Relaxed structures from a DFT study of S on As's site at the As core of the 30° Shockley partial in GaAs (F-43m)

They can include metastable forms and reference structures, such as a clean host or a free molecule. Learned potentials proposed many of the starting structures, and made any amorphous part.

The defect in the dipole's cell (As287Ga288S, charge -1), relaxed in r2SCAN:
576
Lattice="21.4436 -19.6645 0.9696 20.3312 19.6645 -0.8532 0 0 16.0337" pbc="T T T"
As 12.497 9.406 -0.36
Ga 28.729 10.253 -0.287
As 17.191 6.128 -0.185
As 24.155 6.128 -0.152
Ga 19.512 6.94 -0.151
Ga 26.461 6.949 -0.206
As 19.492 9.396 -0.164
As 26.433 9.403 -0.21
Ga 14.83 10.215 -0.233
Ga 21.81 10.213 -0.157
As 14.857 12.676 -0.205
Ga 24.132 13.492 -0.153
Ga 17.245 3.673 -0.118
Ga 24.218 3.675 -0.099
As 21.819 12.669 -0.122
Ga 17.189 13.488 -0.131
As 24.17 15.946 -0.076
Ga 15.079 0.403 0.05
Ga 22.023 0.401 0.044
As 17.253 15.943 -0.044
Ga 19.585 16.776 -0.015
As 12.788 -0.439 0.111
Ga 26.86 -2.858 0.235
Ga 12.94 -2.883 0.27
As 29.296 -6.939 0.401
As 10.652 -3.694 0.437
As 31.643 -3.585 0.394
Ga 10.688 -6.142 0.456
Ga 31.624 -6.068 0.495
As 8.39 -6.973 0.594
Ga 6.149 -2.89 0.708
Ga 34 -2.806 0.862
As 6.326 -0.429 0.863
Ga 4.041 0.418 0.949
As 41.212 -0.426 1.114
Ga 38.929 0.413 1.169
As 4.246 2.875 1.204
As 34.161 -0.364 1.28
Ga 6.607 3.665 1.273
As 6.649 6.129 1.377
Ga 34.489 3.749 1.506
As 34.528 6.191 1.534
Ga 8.99 6.923 1.553
Ga 11.33 10.253 1.617
As 11.377 2.78 1.69
As 32.19 2.997 1.674
As 13.674 6.108 1.722
Ga 29.91 7.008 1.67
As 29.891 9.448 1.691
Ga 13.712 3.641 1.798
Ga 27.679 3.684 1.848
As 27.623 6.141 1.789
Ga 16.005 6.932 1.804
As 15.997 9.393 1.784
As 22.967 9.395 1.843
Ga 18.324 10.21 1.838
Ga 25.278 10.215 1.805
As 25.274 12.668 1.839
As 18.427 2.856 1.906
As 25.382 2.858 1.908
Ga 20.74 3.67 1.917
As 20.68 6.124 1.86
Ga 22.993 6.941 1.852
As 18.344 12.668 1.875
Ga 20.667 13.489 1.893
As 23.218 -0.42 2.045
As 30.042 -0.408 1.952
Ga 25.518 0.404 2.007
As 20.723 15.946 1.977
Ga 23.046 16.78 1.955
As 16.238 -0.414 2.081
Ga 11.638 0.362 2.119
Ga 18.544 0.405 2.051
As 18.732 -16.788 2.21
Ga 21.047 -15.96 2.179
As 21.043 -3.686 2.186
Ga 16.388 -2.865 2.203
Ga 23.355 -2.872 2.189
As 21.11 -13.504 2.253
Ga 16.5 -12.667 2.311
Ga 23.431 -12.686 2.265
As 16.504 -10.218 2.331
As 23.453 -10.23 2.291
Ga 18.813 -9.405 2.289
Ga 25.779 -9.42 2.335
As 18.791 -6.953 2.269
As 25.77 -6.962 2.306
Ga 14.146 -6.141 2.339
Ga 21.102 -6.139 2.255
As 14.092 -3.69 2.281
As 28.052 -3.68 2.283
Ga 30.372 -2.821 2.319
Ga 11.866 -9.399 2.445
Ga 28.095 -6.137 2.377
S 9.532 -0.614 2.381
Ga 32.168 0.657 2.375
As 30.453 -10.262 2.484
As 11.839 -6.946 2.455
As 32.794 -6.934 2.535
Ga 9.54 -2.938 2.5
Ga 7.248 -6.177 2.625
As 7.247 -3.729 2.695
Ga 35.136 -6.149 2.757
As 35.191 -3.691 2.844
Ga 37.548 -2.89 2.939
Ga 7.481 0.39 2.903
As 2.884 -0.419 2.95
Ga 0.586 0.416 3.022
As 37.785 -0.437 3.152
Ga 35.504 0.366 3.247
As 7.798 2.818 3.29
As 35.618 2.855 3.459
Ga 10.165 3.586 3.629
As 10.161 6.071 3.599
Ga 33.376 7.006 3.551
As 12.495 9.403 3.649
Ga 31.084 3.852 3.688
As 31.05 6.268 3.677
Ga 12.49 6.926 3.7
Ga 28.737 10.23 3.72
As 14.92 2.845 3.843
As 28.841 2.864 3.84
As 17.187 6.123 3.824
Ga 26.465 6.952 3.8
As 19.49 9.392 3.844
As 26.433 9.402 3.799
Ga 14.827 10.218 3.776
As 14.849 12.683 3.805
As 21.915 2.853 3.93
Ga 17.244 3.668 3.891
Ga 24.217 3.671 3.906
As 24.159 6.126 3.853
Ga 19.509 6.937 3.857
Ga 21.808 10.211 3.851
As 21.818 12.667 3.887
Ga 17.182 13.489 3.881
Ga 24.132 13.488 3.862
As 24.171 15.944 3.941
As 19.752 -0.417 4.047
Ga 22.049 0.401 4.033
Ga 28.913 0.382 3.976
As 17.24 15.946 3.974
Ga 19.572 16.777 3.995
As 26.629 -0.422 4.053
Ga 15.055 0.398 4.078
As 22.196 -16.785 4.174
Ga 17.58 -15.964 4.231
Ga 24.529 -15.962 4.184
As 17.57 -3.688 4.202
As 24.533 -3.695 4.216
Ga 19.871 -2.868 4.176
As 12.742 -0.442 4.193
As 17.642 -13.506 4.297
As 24.592 -13.504 4.27
Ga 19.953 -12.686 4.264
Ga 26.926 -12.696 4.337
As 19.969 -10.229 4.289
Ga 15.347 -9.406 4.343
Ga 22.286 -9.413 4.29
As 15.323 -6.958 4.325
As 22.269 -6.958 4.268
Ga 17.627 -6.139 4.27
Ga 24.589 -6.148 4.294
Ga 12.943 -2.889 4.299
Ga 26.849 -2.867 4.251
As 13.042 -10.22 4.418
As 26.954 -10.231 4.354
As 29.299 -6.936 4.409
As 31.658 -3.584 4.399
Ga 29.288 -9.411 4.461
Ga 10.683 -6.153 4.489
Ga 31.629 -6.067 4.5
As 10.652 -3.691 4.529
As 8.389 -6.991 4.611
Ga 6.154 -2.901 4.752
Ga 34.038 -2.845 4.854
As 6.356 -0.441 4.915
Ga 32.25 0.653 4.858
Ga 4.055 0.416 4.968
As 41.174 -0.422 5.12
Ga 38.88 0.414 5.198
As 4.245 2.873 5.216
As 34.371 -0.43 5.275
Ga 6.599 3.665 5.288
As 6.648 6.13 5.378
Ga 34.51 3.755 5.478
As 34.535 6.195 5.531
As 32.227 2.978 5.636
Ga 8.987 6.925 5.566
Ga 11.328 10.253 5.625
As 11.383 2.776 5.721
As 13.676 6.108 5.734
Ga 29.904 7.008 5.71
As 29.891 9.444 5.715
Ga 13.719 3.641 5.815
Ga 27.67 3.685 5.826
As 27.618 6.14 5.798
Ga 16.007 6.932 5.813
As 15.997 9.393 5.79
Ga 18.324 10.207 5.845
Ga 25.271 10.201 5.816
As 30.24 -0.35 5.947
As 18.437 2.856 5.911
As 25.375 2.856 5.917
Ga 20.747 3.67 5.924
As 20.681 6.123 5.867
Ga 22.994 6.936 5.857
As 22.962 9.388 5.851
As 25.26 12.649 5.854
As 18.343 12.663 5.88
Ga 20.664 13.487 5.9
Ga 18.593 0.406 6.034
Ga 25.482 0.402 6.041
As 20.714 15.942 5.981
Ga 23.031 16.78 5.965
As 16.306 -0.424 6.051
As 23.194 -0.424 6.063
As 18.721 -16.786 6.221
Ga 21.04 -15.959 6.189
As 21.041 -3.688 6.194
Ga 16.415 -2.876 6.203
Ga 23.351 -2.874 6.198
As 21.106 -13.502 6.262
Ga 16.505 -12.666 6.313
Ga 23.428 -12.683 6.273
As 16.505 -10.217 6.337
As 23.453 -10.225 6.299
Ga 18.814 -9.405 6.296
Ga 25.781 -9.413 6.347
As 18.79 -6.954 6.277
As 25.777 -6.953 6.315
Ga 14.167 -6.165 6.339
Ga 21.1 -6.14 6.263
As 14.128 -3.715 6.279
As 28.074 -3.66 6.288
Ga 30.4 -2.783 6.318
Ga 11.612 0.363 6.259
Ga 11.881 -9.449 6.438
As 11.874 -7.014 6.435
Ga 28.105 -6.123 6.384
As 30.451 -10.261 6.493
As 32.79 -6.934 6.546
Ga 7.233 -6.21 6.642
Ga 9.529 -3.005 6.634
As 7.228 -3.773 6.732
Ga 35.13 -6.148 6.776
As 35.174 -3.688 6.877
As 2.853 -0.418 6.941
Ga 37.525 -2.876 6.956
Ga 0.571 0.42 7.006
Ga 7.351 0.42 7.014
As 37.702 -0.415 7.193
As 9.523 -0.623 7.289
Ga 35.409 0.448 7.329
As 7.76 2.845 7.316
As 35.597 2.908 7.478
Ga 10.153 3.592 7.645
As 10.156 6.076 7.61
Ga 33.377 6.981 7.56
Ga 31.084 3.728 7.675
As 31.07 6.179 7.676
Ga 12.488 6.929 7.709
As 12.494 9.405 7.657
Ga 28.727 10.228 7.733
As 14.95 2.848 7.849
As 28.811 2.884 7.839
As 17.196 6.131 7.832
Ga 26.459 6.939 7.811
As 26.429 9.389 7.809
Ga 14.828 10.214 7.783
As 14.853 12.675 7.811
Ga 28.995 0.44 7.912
As 21.916 2.852 7.941
Ga 17.261 3.679 7.896
Ga 24.219 3.672 7.917
As 24.153 6.123 7.864
Ga 19.516 6.941 7.865
As 19.49 9.395 7.853
Ga 21.807 10.209 7.86
As 21.808 12.663 7.897
Ga 17.185 13.487 7.885
Ga 24.119 13.482 7.873
As 26.694 -0.41 8.032
As 17.244 15.942 7.971
As 24.142 15.934 7.952
Ga 19.572 16.777 8
As 12.967 -0.463 8.141
As 19.743 -0.418 8.065
Ga 15.212 0.406 8.058
Ga 22.037 0.399 8.053
As 22.192 -16.784 8.18
Ga 17.579 -15.956 8.245
Ga 24.524 -15.958 8.197
As 17.575 -3.692 8.215
As 24.539 -3.686 8.224
Ga 19.874 -2.869 8.187
As 17.638 -13.499 8.308
As 24.589 -13.502 8.276
Ga 19.951 -12.681 8.274
Ga 26.927 -12.705 8.348
As 19.968 -10.225 8.299
Ga 22.285 -9.409 8.299
As 15.325 -6.969 8.339
As 22.271 -6.954 8.277
Ga 17.627 -6.144 8.281
Ga 24.592 -6.142 8.302
Ga 12.989 -2.925 8.295
Ga 26.858 -2.858 8.252
As 13.04 -10.241 8.433
As 26.954 -10.237 8.363
Ga 15.344 -9.418 8.354
As 29.295 -6.937 8.418
As 31.643 -3.584 8.411
Ga 29.285 -9.412 8.47
Ga 10.735 -6.306 8.48
Ga 31.623 -6.066 8.511
As 10.759 -3.901 8.495
As 8.396 -7.005 8.62
Ga 6.11 -2.894 8.759
Ga 34 -2.805 8.877
As 6.154 -0.428 8.946
Ga 3.912 0.434 9.003
As 41.192 -0.424 9.114
Ga 38.914 0.415 9.174
As 4.223 2.88 9.234
As 34.165 -0.362 9.296
Ga 6.593 3.665 9.321
As 6.642 6.13 9.401
Ga 34.489 3.751 9.525
As 34.525 6.194 9.557
Ga 8.985 6.925 9.579
Ga 11.328 10.254 9.634
As 11.432 2.797 9.706
As 32.189 2.997 9.692
As 13.691 6.127 9.738
Ga 29.908 6.995 9.688
As 29.895 9.432 9.71
As 9.589 -0.635 9.844
Ga 13.745 3.667 9.815
As 27.622 6.134 9.807
Ga 16.017 6.945 9.821
As 16.001 9.402 9.801
Ga 25.275 10.207 9.822
As 18.441 2.858 9.922
As 25.38 2.855 9.927
Ga 20.748 3.673 9.933
Ga 27.677 3.678 9.867
As 20.684 6.126 9.877
Ga 22.995 6.939 9.869
As 22.965 9.392 9.86
Ga 18.326 10.213 9.855
As 18.338 12.669 9.891
As 25.27 12.656 9.856
Ga 20.658 13.487 9.911
As 30.042 -0.407 9.97
Ga 25.515 0.402 10.026
As 20.7 15.942 9.994
Ga 23.013 16.777 9.978
As 16.325 -0.421 10.092
As 23.214 -0.42 10.066
Ga 11.784 0.377 10.093
Ga 18.604 0.408 10.066
As 18.725 -16.787 10.226
Ga 21.038 -15.956 10.196
As 21.043 -3.685 10.206
Ga 16.423 -2.874 10.217
Ga 23.354 -2.871 10.208
As 21.105 -13.5 10.269
Ga 16.499 -12.668 10.33
Ga 23.427 -12.683 10.283
As 23.45 -10.226 10.307
Ga 18.811 -9.405 10.308
As 18.789 -6.952 10.29
As 25.768 -6.96 10.324
Ga 21.101 -6.138 10.274
As 14.139 -3.718 10.3
As 28.051 -3.679 10.3
Ga 30.372 -2.82 10.337
As 16.502 -10.218 10.353
Ga 25.777 -9.419 10.355
Ga 14.17 -6.167 10.353
Ga 28.093 -6.136 10.395
Ga 32.17 0.656 10.393
As 30.45 -10.26 10.502
Ga 11.889 -9.468 10.466
As 11.888 -7.041 10.478
Ga 9.582 -3.028 10.451
As 32.793 -6.933 10.552
Ga 7.242 -6.186 10.642
As 7.258 -3.746 10.71
Ga 35.135 -6.149 10.774
As 35.189 -3.691 10.861
Ga 7.497 0.359 10.899
Ga 37.545 -2.888 10.957
As 2.781 -0.423 10.981
Ga 0.515 0.422 11.043
As 37.788 -0.435 11.17
Ga 35.506 0.367 11.266
As 7.812 2.8 11.308
As 35.616 2.857 11.479
Ga 10.185 3.577 11.643
As 10.167 6.068 11.61
Ga 33.378 7.002 11.585
Ga 31.084 3.851 11.707
As 31.05 6.266 11.698
Ga 12.493 6.932 11.714
As 12.496 9.408 11.664
Ga 28.737 10.229 11.734
As 17.196 6.131 11.84
Ga 26.464 6.95 11.817
As 26.434 9.399 11.815
Ga 14.828 10.222 11.793
As 14.848 12.685 11.823
As 14.943 2.854 11.857
As 28.841 2.864 11.859
Ga 17.257 3.677 11.905
Ga 24.217 3.671 11.925
As 24.159 6.125 11.871
Ga 19.515 6.942 11.873
As 19.493 9.396 11.861
Ga 21.809 10.212 11.868
As 21.816 12.666 11.902
Ga 17.181 13.491 11.9
Ga 24.128 13.49 11.873
As 24.167 15.942 11.945
Ga 28.912 0.382 11.996
As 21.915 2.854 11.951
As 17.235 15.946 11.994
Ga 19.565 16.778 12.017
As 12.865 -0.436 12.145
As 19.753 -0.415 12.088
As 26.626 -0.421 12.073
Ga 15.134 0.405 12.06
Ga 22.05 0.402 12.063
As 22.179 -16.782 12.193
Ga 24.513 -15.953 12.21
As 17.574 -3.686 12.234
As 24.531 -3.693 12.236
Ga 19.874 -2.866 12.201
Ga 17.578 -15.963 12.251
As 17.64 -13.504 12.317
As 24.585 -13.497 12.288
Ga 19.951 -12.684 12.284
As 19.966 -10.227 12.31
Ga 22.283 -9.412 12.309
As 22.267 -6.957 12.288
Ga 17.628 -6.137 12.296
Ga 24.587 -6.147 12.313
Ga 12.957 -2.892 12.282
Ga 26.848 -2.866 12.269
Ga 26.923 -12.698 12.363
As 26.953 -10.232 12.373
Ga 15.347 -9.406 12.369
As 15.325 -6.958 12.358
As 29.299 -6.936 12.426
As 31.658 -3.583 12.416
As 13.044 -10.226 12.466
Ga 29.286 -9.411 12.479
Ga 10.715 -6.203 12.467
Ga 31.629 -6.067 12.518
As 10.698 -3.774 12.471
As 8.401 -6.995 12.618
Ga 6.14 -2.872 12.747
Ga 34.039 -2.845 12.872
As 6.256 -0.415 12.894
Ga 32.253 0.651 12.877
Ga 3.99 0.418 12.958
As 41.159 -0.422 13.161
Ga 38.871 0.413 13.228
As 4.238 2.871 13.226
As 34.376 -0.431 13.294
Ga 6.61 3.64 13.303
As 6.651 6.114 13.395
Ga 34.51 3.755 13.503
As 34.535 6.196 13.563
Ga 8.989 6.919 13.576
Ga 11.328 10.253 13.642
As 9.441 -0.569 13.718
As 11.421 2.793 13.717
As 32.227 2.977 13.656
As 13.688 6.126 13.745
Ga 29.904 7.016 13.729
As 29.89 9.453 13.734
Ga 13.728 3.664 13.821
Ga 27.67 3.688 13.845
As 27.619 6.144 13.816
Ga 16.014 6.944 13.827
As 16.003 9.401 13.807
Ga 25.275 10.21 13.829
As 18.432 2.858 13.933
As 25.375 2.858 13.936
Ga 20.744 3.671 13.944
As 20.682 6.124 13.885
Ga 22.994 6.939 13.875
As 22.965 9.392 13.867
Ga 18.329 10.212 13.862
As 18.347 12.668 13.897
As 25.271 12.66 13.86
Ga 20.668 13.49 13.916
As 30.241 -0.35 13.965
As 20.722 15.944 13.997
Ga 23.041 16.781 13.973
As 16.272 -0.414 14.099
As 23.191 -0.422 14.091
Ga 11.604 0.347 14.105
Ga 18.569 0.407 14.073
Ga 25.48 0.404 14.063
As 18.717 -16.787 14.241
Ga 21.034 -15.958 14.21
As 21.038 -3.686 14.22
Ga 16.398 -2.866 14.226
Ga 23.349 -2.873 14.22
As 21.104 -13.501 14.281
Ga 16.505 -12.663 14.336
Ga 23.426 -12.681 14.294
As 23.453 -10.224 14.317
Ga 18.813 -9.403 14.319
As 18.788 -6.951 14.302
As 25.778 -6.952 14.332
Ga 21.099 -6.139 14.285
As 14.106 -3.693 14.3
As 28.075 -3.66 14.305
Ga 30.4 -2.783 14.335
As 16.504 -10.214 14.364
Ga 25.781 -9.413 14.364
Ga 14.153 -6.143 14.362
Ga 28.105 -6.123 14.402
As 30.452 -10.265 14.508
Ga 11.873 -9.414 14.478
As 11.854 -6.97 14.48
Ga 9.528 -2.854 14.457
As 32.79 -6.934 14.563
Ga 7.242 -6.179 14.639
As 7.259 -3.744 14.706
Ga 35.13 -6.148 14.794
As 35.175 -3.688 14.897
Ga 7.576 0.367 14.921
Ga 37.527 -2.878 14.978
As 2.867 -0.419 14.97
Ga 0.584 0.418 15.041
As 37.704 -0.418 15.224
As 7.79 2.816 15.324
Ga 35.41 0.445 15.353
As 35.6 2.903 15.498
Ga 10.152 3.589 15.626
As 10.165 6.074 15.62
Ga 33.372 6.999 15.586
Ga 31.085 3.733 15.692
As 31.07 6.186 15.695
Ga 12.491 6.93 15.721
Ga 28.998 0.442 15.928
As 14.927 2.851 15.864
As 28.813 2.887 15.856
As 26.698 -0.409 16.048
As 21.913 2.853 15.96
As 19.723 -0.415 16.097
As 22.197 -16.784 16.196
Ga 24.53 -15.96 16.206
As 17.557 -3.683 16.24
As 24.541 -3.686 16.241
Ga 19.861 -2.867 16.209
Ga 17.58 -15.958 16.266
As 17.641 -13.501 16.327
As 24.592 -13.503 16.294
Ga 19.953 -12.683 16.294
As 19.971 -10.226 16.317
Ga 22.287 -9.41 16.317
As 22.273 -6.955 16.294
Ga 17.617 -6.136 16.303
Ga 24.594 -6.142 16.319
Ga 26.932 -12.707 16.359
As 26.956 -10.239 16.378
Ga 15.338 -9.403 16.375
As 15.311 -6.953 16.363
As 13.031 -10.216 16.465
Ga 29.287 -9.415 16.484
